Relaxed point defects in BeO2Li2 (Pna21)

Each is one defect in a periodic cell, named by the atoms that it adds and removes. Nearby atoms may have rearranged, and its site needn't be the most stable one. Unless it was free, the lattice is the bulk crystal's, which may come from another functional.

One O vacancy (Be24Li48O47), relaxed in r2SCAN:
119
Lattice="4.8422 -6.6719 -4.5996 -4.8422 -6.6719 -4.5996 0 -6.6719 -18.3984" pbc="T T T"
Li -0.871 -16.505 -24.85
O 2.247 -16.124 -23.701
O -0.446 -17.773 -23.473
Li -1.114 -15.38 -22.62
Li 1.296 -14.634 -22.625
Li 3.26 -13.187 -22.552
Li 0.862 -16.86 -22.48
Li -1.583 -13.152 -22.513
O 0.147 -12.771 -21.396
O 0.447 -15.556 -21.173
O -1.976 -14.466 -21.164
O 2.865 -14.479 -21.189
Be -0.432 -14.192 -20.66
Li -3.313 -13.445 -20.279
Li 3.554 -12.06 -20.303
Li -1.313 -12.032 -20.323
Li 1.114 -11.289 -20.312
Li 1.551 -13.515 -20.235
Li -3.644 -11.083 -20.169
Li -0.849 -9.817 -20.212
O -0.153 -13.905 -19.095
O 2.254 -9.437 -19.094
O -2.87 -12.219 -18.877
O 1.973 -12.221 -18.882
O -0.453 -11.118 -18.868
Be 0.429 -12.488 -18.364
Be -1.993 -10.867 -18.35
Be 2.847 -10.851 -18.366
Li -1.103 -15.396 -18.008
Li 1.319 -14.632 -18.017
Li -1.104 -8.72 -18.026
Li 1.295 -7.96 -17.993
Li -1.547 -13.165 -17.934
Li 0.875 -10.198 -17.914
O 0.164 -12.775 -16.796
O -2.282 -10.583 -16.792
O 2.575 -10.57 -16.796
O 0.432 -8.919 -16.562
Be -0.42 -14.197 -16.07
Be -2.857 -9.159 -16.062
Be 1.993 -9.146 -16.054
Be -0.459 -7.612 -16.054
Li -1.324 -12.099 -15.693
Li 3.518 -12.052 -15.716
Li -3.751 -11.301 -15.703
Li 1.103 -11.292 -15.709
Li 1.554 -13.523 -15.623
Li -0.893 -9.887 -15.635
Li 3.965 -9.82 -15.625
O -0.162 -13.907 -14.498
O -2.578 -9.444 -14.499
O 2.258 -9.444 -14.493
O -0.161 -7.204 -14.539
O 1.966 -12.225 -14.278
O -0.46 -11.133 -14.275
Be 0.424 -12.49 -13.764
Be -2.003 -10.868 -13.764
Be 2.844 -10.86 -13.766
Be 0.424 -5.8 -13.782
Li -1.108 -8.738 -13.407
Li 1.322 -7.952 -13.445
Li -1.556 -13.165 -13.329
Li -3.978 -10.193 -13.32
Li 0.868 -10.194 -13.322
Li -1.553 -6.486 -13.328
O 0.166 -12.77 -12.195
O -2.267 -10.569 -12.2
O 2.579 -10.563 -12.199
O 0.15 -6.104 -12.215
O -4.39 -8.888 -11.984
O 0.451 -8.88 -11.997
O -1.971 -7.786 -11.99
O 2.876 -7.779 -11.983
Be -2.848 -9.149 -11.47
Be 1.993 -9.145 -11.474
Be -0.429 -7.521 -11.479
Li -1.325 -12.048 -11.122
Li 1.091 -11.281 -11.105
Li -0.87 -9.813 -11.022
Li 3.967 -9.805 -11.018
Li 1.543 -6.853 -11.037
O -2.586 -9.436 -9.903
O 2.253 -9.425 -9.902
O -0.166 -7.233 -9.908
O -0.461 -11.116 -9.697
O 1.962 -5.559 -9.681
O -0.455 -4.449 -9.687
Be -1.998 -10.867 -9.164
Be 0.419 -5.819 -9.168
Be 0.43 -12.471 -9.141
Li 1.303 -7.989 -8.853
Li -1.106 -8.726 -8.816
Li 3.734 -8.732 -8.784
Li -3.525 -7.954 -8.813
Li 0.859 -10.246 -8.662
Li -1.555 -6.491 -8.724
O 0.143 -6.094 -7.602
O 0.468 -8.875 -7.374
O -1.967 -7.787 -7.38
O 2.879 -7.752 -7.363
Be -2.85 -9.141 -6.864
Be 2.026 -9.099 -6.88
Be -0.43 -7.518 -6.866
Be 4.428 -7.504 -6.864
Li -1.322 -5.363 -6.519
Li 1.092 -4.594 -6.496
Li -3.28 -6.839 -6.414
Li 1.534 -6.818 -6.445
O -0.174 -7.225 -5.297
O 1.955 -5.55 -5.081
O -2.874 -5.524 -5.088
O -0.452 -4.435 -5.088
Be 0.409 -5.809 -4.568
Be -1.993 -4.166 -4.574
Li 0.87 -3.507 -4.12
O 2.565 -3.886 -3.001
O -2.205 -3.842 -3.003
O 0.453 -2.199 -2.773
O -0.154 -0.55 -0.685
